Relaxed structures: R-3m Sb2Te3(0001) on P212121 BaSiO3(001)

8 cells of Sb2Te3(0001) on 5 of BaSiO3(001), with [10-10] along [110]; the film is strained by +3.2% and −2.8% in the plane and −0.1% along its normal. The learned potential PET-MAD placed the film on the substrate, for up to three pairs of terminations. DFT then relaxed up to 6 Å on each side of the interface, with the rest of the substrate held and the rest of the film rigid, and the same atoms of each slab alone.

The interface (30 Ba, 90 O, 48 Sb, 30 Si and 72 Te atoms), relaxed in r2SCAN+rVV10:
270
Lattice="4.5694 5.5765 0 -13.7083 11.153 0 0 0 60.48" pbc="T T F"
O -1.097 2.272 6.5
O -5.666 7.848 6.5
O -1.097 7.848 6.5
O -10.235 13.425 6.5
O -5.666 13.425 6.5
Ba -3.311 3.793 6.791
Ba 1.258 3.793 6.791
Ba -7.881 9.37 6.791
Ba -3.311 9.37 6.791
Ba -7.881 14.946 6.791
O -5.672 5.154 7.287
O -1.102 5.154 7.287
O 3.467 5.154 7.287
O -10.241 10.731 7.287
O -5.672 10.731 7.287
Si -0.798 1.128 7.557
Si -5.368 6.704 7.557
Si -0.798 6.704 7.557
Si -9.937 12.281 7.557
Si -5.368 12.281 7.557
O 0.84 1.173 7.937
O -3.729 6.75 7.937
O 0.84 6.75 7.937
O -8.299 12.326 7.937
O -3.729 12.326 7.937
O -1.443 1.515 9.066
O -6.013 7.092 9.066
O -1.443 7.092 9.066
O -10.582 12.668 9.066
O -6.013 12.668 9.066
Si -7.636 7.233 9.385
Si -3.067 7.233 9.385
Si 1.502 7.233 9.385
Si -12.206 12.809 9.385
Si -7.636 12.809 9.385
O -3.364 3.227 9.574
O 1.205 3.227 9.574
O -7.934 8.804 9.574
O -3.364 8.803 9.574
O -7.934 14.38 9.574
Ba -1.025 4.535 10.241
Ba 3.545 4.535 10.241
Ba -10.164 10.111 10.241
Ba -5.594 10.111 10.241
Ba -1.025 10.111 10.241
O -3.41 6.241 10.59
O 1.159 6.241 10.59
O -12.549 11.817 10.59
O -7.98 11.817 10.59
O -3.41 11.817 10.59
O -1.158 3.43 12.624
O -10.297 9.006 12.624
O -5.727 9.006 12.624
O -1.158 9.006 12.624
O -10.297 14.583 12.624
Ba 1.054 1.756 12.947
Ba -8.085 7.333 12.947
Ba -3.515 7.333 12.947
Ba 1.054 7.333 12.947
Ba -8.085 12.909 12.947
O -5.74 6.024 13.535
O -1.171 6.024 13.535
O 3.398 6.024 13.535
O -10.31 11.601 13.535
O -5.74 11.601 13.535
Si -1.471 4.471 13.798
Si 3.098 4.471 13.798
Si -10.61 10.048 13.798
Si -6.041 10.048 13.798
Si -1.471 10.048 13.798
O -3.093 4.358 14.167
O 1.476 4.358 14.167
O -7.663 9.934 14.167
O -3.093 9.934 14.167
O -7.663 15.511 14.167
O -0.809 4.007 15.256
O -9.948 9.584 15.256
O -5.378 9.584 15.256
O -0.809 9.584 15.256
O -9.948 15.16 15.256
Si -3.756 3.893 15.625
Si 0.814 3.893 15.625
Si -8.325 9.47 15.625
Si -3.756 9.47 15.625
Si -8.325 15.046 15.625
O 1.114 2.341 15.888
O -8.025 7.917 15.888
O -3.456 7.917 15.888
O 1.114 7.917 15.888
O -8.025 13.494 15.888
Ba -1.231 1.032 16.476
Ba -5.8 6.609 16.476
Ba -1.231 6.609 16.476
Ba -10.369 12.185 16.476
Ba -5.8 12.185 16.476
O -3.443 4.935 16.799
O 1.127 4.935 16.799
O -12.581 10.512 16.799
O -8.012 10.512 16.799
O -3.443 10.512 16.799
O -1.113 2.114 18.841
O -5.654 7.691 18.844
O -1.101 7.684 18.847
O -10.227 13.313 18.818
O -5.653 13.313 18.821
Ba -3.3 3.809 19.18
Ba 1.276 3.829 19.178
Ba -7.872 9.381 19.154
Ba -3.296 9.375 19.167
Ba -7.864 14.979 19.172
O -5.644 5.109 19.828
O -1.062 5.109 19.84
O -10.208 10.735 19.792
O -5.648 10.72 19.756
O 3.513 5.126 19.864
Si -0.768 1.122 20.047
Si -5.334 6.673 20.038
Si -0.764 6.676 20.043
Si -9.898 12.297 20.009
Si -5.334 12.278 20
O -8.279 6.803 20.34
O -8.277 12.416 20.348
O 0.858 1.278 20.361
O -3.71 6.789 20.377
O 0.862 6.808 20.37
O -1.427 1.602 21.499
O -1.428 7.147 21.496
O -6.002 7.153 21.485
O -5.995 12.743 21.454
O -10.56 12.783 21.459
Si -7.645 7.224 21.843
Si -7.626 12.821 21.849
Si -3.066 7.225 21.868
Si 1.503 7.251 21.862
Si -12.191 12.833 21.852
O -3.37 3.238 22.063
O 1.207 3.228 22.129
O -7.941 8.787 22.054
O -3.359 8.788 22.076
O -7.926 14.379 22.091
Ba -5.592 10.105 22.527
Ba 3.555 4.537 22.635
Ba -1.024 4.554 22.645
Ba -10.138 10.139 22.567
Ba -1.021 10.111 22.636
O -12.476 11.692 22.923
O -7.936 11.703 22.933
O -3.392 11.689 22.93
O -3.374 6.131 22.979
O 1.189 6.156 22.967
Te 0.518 0.781 25.846
Te -2.308 7.707 25.839
Te -2.861 3.498 25.902
Te 1.169 4.9 25.89
Te -6.327 6.333 25.901
Te -9.2 13.306 25.851
Te -9.755 9.068 26.003
Te -5.756 10.487 26.046
Sb 2.109 2.667 27.544
Sb -1.318 5.41 27.606
Sb 2.731 6.82 27.594
Sb -4.723 8.155 27.585
Sb -0.784 9.578 27.566
Sb -7.677 15.214 27.572
Sb -8.229 11.01 27.66
Sb -4.155 12.361 27.679
Te -0.345 3.168 29.57
Te 3.658 4.54 29.58
Te -3.728 5.922 29.576
Te 0.229 7.344 29.594
Te -7.172 8.752 29.565
Te -3.162 10.113 29.572
Te -10.615 11.501 29.6
Te -6.612 12.925 29.574
Sb 0.693 0.902 31.558
Sb -2.734 3.69 31.558
Sb 1.264 5.084 31.558
Sb -6.161 6.479 31.558
Sb -2.163 7.873 31.558
Sb -9.588 9.267 31.558
Sb -5.59 10.661 31.558
Sb -9.017 13.449 31.558
Te 2.232 2.782 33.254
Te -1.195 5.57 33.254
Te 2.804 6.964 33.254
Te -4.622 8.358 33.254
Te -0.623 9.752 33.254
Te -8.049 11.146 33.254
Te -4.05 12.541 33.254
Te -7.478 15.329 33.254
Te -0.32 3.157 36.284
Te 3.678 4.551 36.284
Te -3.747 5.945 36.284
Te 0.251 7.339 36.284
Te -7.174 8.733 36.284
Te -3.176 10.128 36.284
Te -10.601 11.522 36.284
Te -6.603 12.916 36.284
Sb 0.652 0.856 37.979
Sb -2.775 3.644 37.979
Sb 1.224 5.039 37.979
Sb -6.202 6.433 37.979
Sb -2.203 7.827 37.979
Sb -9.629 9.221 37.979
Sb -5.63 10.615 37.979
Sb -9.057 13.403 37.979
Te 2.194 2.737 39.951
Te -1.233 5.525 39.951
Te 2.766 6.919 39.951
Te -4.66 8.314 39.951
Te -0.662 9.708 39.951
Te -8.087 11.102 39.951
Te -4.089 12.496 39.951
Te -7.516 15.284 39.951
Sb -0.259 3.226 41.924
Sb 3.739 4.62 41.924
Sb -3.686 6.014 41.924
Sb 0.312 7.408 41.924
Sb -7.113 8.802 41.924
Sb -3.115 10.196 41.924
Sb -10.54 11.59 41.924
Sb -6.542 12.984 41.924
Te 0.709 0.923 43.621
Te -2.718 3.711 43.621
Te 1.281 5.105 43.621
Te -6.145 6.499 43.621
Te -2.147 7.894 43.621
Te -9.572 9.288 43.621
Te -5.574 10.682 43.621
Te -9.001 13.47 43.621
Te 2.155 2.692 46.651
Te -1.272 5.481 46.651
Te 2.726 6.875 46.651
Te -4.699 8.269 46.651
Te -0.701 9.663 46.651
Te -8.126 11.057 46.651
Te -4.128 12.451 46.651
Te -7.555 15.239 46.651
Sb -0.3 3.18 48.345
Sb 3.699 4.574 48.345
Sb -3.727 5.968 48.345
Sb 0.272 7.362 48.345
Sb -7.154 8.756 48.345
Sb -3.155 10.15 48.345
Sb -10.581 11.544 48.345
Sb -6.582 12.939 48.345
Te 0.703 0.914 50.306
Te -2.724 3.702 50.306
Te 1.274 5.096 50.306
Te -6.151 6.49 50.306
Te -2.153 7.884 50.306
Te -9.578 9.279 50.306
Te -5.58 10.673 50.306
Te -9.007 13.461 50.306
Sb -1.724 1.427 52.275
Sb 2.274 2.821 52.275
Sb -5.151 4.216 52.275
Sb -1.153 5.61 52.275
Sb -8.578 7.004 52.275
Sb -4.58 8.398 52.275
Sb -12.005 9.792 52.275
Sb -8.007 11.186 52.275
Te -0.171 3.32 53.964
Te 3.827 4.714 53.964
Te -3.598 6.108 53.964
Te 0.4 7.503 53.964
Te -7.025 8.897 53.964
Te -3.027 10.291 53.964
Te -10.452 11.685 53.964
Te -6.454 13.079 53.964

The strained slab of R-3m Sb2Te3(0001) alone (48 Sb and 72 Te atoms), relaxed in r2SCAN+rVV10:
120
Lattice="4.5694 5.5765 0 -13.7083 11.153 0 0 0 43.2" pbc="T T F"
Te 0.562 0.741 7.586
Te -2.865 3.529 7.586
Te 1.133 4.924 7.586
Te -6.292 6.318 7.586
Te -2.294 7.712 7.586
Te -9.72 9.106 7.586
Te -5.721 10.5 7.586
Te -9.148 13.288 7.586
Sb 2.121 2.638 9.272
Sb -1.306 5.427 9.272
Sb 2.692 6.821 9.272
Sb -4.733 8.215 9.272
Sb -0.735 9.609 9.272
Sb -8.16 11.003 9.272
Sb -4.162 12.397 9.272
Sb -7.589 15.186 9.272
Te -0.316 3.15 11.243
Te 3.682 4.544 11.243
Te -3.744 5.938 11.243
Te 0.255 7.332 11.243
Te -7.171 8.726 11.243
Te -3.172 10.12 11.243
Te -10.598 11.515 11.243
Te -6.599 12.909 11.243
Sb 0.696 0.89 13.208
Sb -2.731 3.678 13.208
Sb 1.268 5.072 13.208
Sb -6.158 6.466 13.208
Sb -2.159 7.86 13.208
Sb -9.585 9.255 13.208
Sb -5.587 10.649 13.208
Sb -9.014 13.437 13.208
Te 2.236 2.769 14.905
Te -1.191 5.558 14.905
Te 2.807 6.952 14.905
Te -4.618 8.346 14.905
Te -0.62 9.74 14.905
Te -8.046 11.134 14.905
Te -4.047 12.528 14.905
Te -7.474 15.317 14.905
Te -0.317 3.145 17.934
Te 3.681 4.539 17.934
Te -3.744 5.933 17.934
Te 0.254 7.327 17.934
Te -7.171 8.721 17.934
Te -3.173 10.115 17.934
Te -10.598 11.509 17.934
Te -6.6 12.903 17.934
Sb 0.656 0.844 19.629
Sb -2.771 3.632 19.629
Sb 1.227 5.026 19.629
Sb -6.198 6.42 19.629
Sb -2.2 7.815 19.629
Sb -9.626 9.209 19.629
Sb -5.627 10.603 19.629
Sb -9.054 13.391 19.629
Te 2.198 2.725 21.602
Te -1.23 5.513 21.602
Te 2.769 6.907 21.602
Te -4.657 8.301 21.602
Te -0.658 9.695 21.602
Te -8.084 11.09 21.602
Te -4.085 12.484 21.602
Te -7.512 15.272 21.602
Sb -0.256 3.213 23.574
Sb 3.743 4.607 23.574
Sb -3.683 6.002 23.574
Sb 0.316 7.396 23.574
Sb -7.11 8.79 23.574
Sb -3.112 10.184 23.574
Sb -10.537 11.578 23.574
Sb -6.538 12.972 23.574
Te 0.713 0.911 25.271
Te -2.714 3.699 25.271
Te 1.284 5.093 25.271
Te -6.142 6.487 25.271
Te -2.143 7.881 25.271
Te -9.569 9.275 25.271
Te -5.57 10.669 25.271
Te -8.998 13.458 25.271
Te 2.158 2.68 28.301
Te -1.269 5.468 28.301
Te 2.729 6.862 28.301
Te -4.696 8.256 28.301
Te -0.698 9.651 28.301
Te -8.123 11.045 28.301
Te -4.125 12.439 28.301
Te -7.552 15.227 28.301
Sb -0.296 3.167 29.995
Sb 3.702 4.562 29.995
Sb -3.723 5.956 29.995
Sb 0.275 7.35 29.995
Sb -7.15 8.744 29.995
Sb -3.152 10.138 29.995
Sb -10.578 11.532 29.995
Sb -6.579 12.926 29.995
Te 0.706 0.901 31.956
Te -2.721 3.69 31.956
Te 1.277 5.084 31.956
Te -6.148 6.478 31.956
Te -2.15 7.872 31.956
Te -9.575 9.266 31.956
Te -5.577 10.66 31.956
Te -9.004 13.449 31.956
Sb -1.721 1.415 33.925
Sb 2.277 2.809 33.925
Sb -5.148 4.203 33.925
Sb -1.15 5.598 33.925
Sb -8.575 6.992 33.925
Sb -4.577 8.386 33.925
Sb -12.002 9.78 33.925
Sb -8.004 11.174 33.925
Te -0.168 3.308 35.614
Te 3.831 4.702 35.614
Te -3.595 6.096 35.614
Te 0.403 7.49 35.614
Te -7.022 8.884 35.614
Te -3.023 10.278 35.614
Te -10.449 11.673 35.614
Te -6.451 13.067 35.614
